Relaxed crystal structures

LiCoO2 (Pmmn), relaxed in r2SCAN:
{"group": "Pmmn", "origin": 2, "cell": {"a": 2.819, "b": 3.832, "c": 5.909}, "sites": [["Li", "2a", 0.25, 0.25, 0.0942], ["Co", "2a", 0.25, 0.25, 0.6352], ["O", "2b", 0.25, 0.75, 0.1529], ["O", "2b", 0.25, 0.75, 0.5879]]}

LiCoO2 (Pmma), relaxed in r2SCAN:
{"group": "Pmma", "cell": {"a": 7.796, "b": 2.816, "c": 5.793}, "sites": [["Li", "2c", 0, 0, 0.5], ["Li", "2f", 0.25, 0.5, 0.7162], ["Co", "2a", 0, 0, 0], ["Co", "2f", 0.25, 0.5, 0.254], ["O", "2e", 0.25, 0, 0.027], ["O", "2e", 0.25, 0, 0.4728], ["O", "4j", 0.006, 0.5, 0.2226]]}

LiCoO2 (P21/m), no spin, relaxed in r2SCAN:
{"group": "P2_1/m", "cell": {"a": 8.404, "b": 2.812, "c": 5.748, "beta": 110.65}, "sites": [["Li", "2e", 0.1272, 0.25, 0.6868], ["Li", "2e", 0.3784, 0.75, 0.0393], ["Co", "2e", 0.1268, 0.25, 0.1847], ["Co", "2e", 0.3755, 0.75, 0.5696], ["O", "2e", 0.1359, 0.75, 0.415], ["O", "2e", 0.1139, 0.75, 0.9536], ["O", "2e", 0.3752, 0.25, 0.339], ["O", "2e", 0.374, 0.25, 0.7877]]}

LiCoO2 (C2/m), relaxed in r2SCAN:
{"group": "C2/m", "cell": {"a": 19.876, "b": 2.813, "c": 5.741, "beta": 98.16}, "sites": [["Li", "2c", 0, 0, 0.5], ["Li", "4i", 0.5988, 0, 0.7676], ["Li", "4i", 0.1994, 0, 0.5936], ["Co", "2a", 0, 0, 0], ["Co", "4i", 0.5998, 0, 0.3018], ["Co", "4i", 0.1996, 0, 0.095], ["O", "4i", 0.5031, 0, 0.2261], ["O", "4i", 0.0989, 0, 0.0706], ["O", "4i", 0.1002, 0, 0.5231], ["O", "4i", 0.6967, 0, 0.3187], ["O", "4i", 0.7046, 0, 0.8727]]}

LiVO2 (P-6m2), no spin, relaxed in r2SCAN:
{"group": "P-6m2", "cell": {"a": 2.713, "c": 5.165}, "sites": [["V", "1a", 0, 0, 0], ["Li", "1f", "2/3", "1/3", 0.5], ["O", "2h", "1/3", "2/3", 0.2359]]}

LiMoO2 (F-43m), relaxed in r2SCAN:
{"group": "F-43m", "cell": {"a": 8.336}, "sites": [["Li", "16e", 0.1278, 0.1278, 0.1278], ["Mo", "16e", 0.6401, 0.6401, 0.6401], ["O", "16e", 0.8859, 0.8859, 0.8859], ["O", "16e", 0.3814, 0.3814, 0.3814]]}
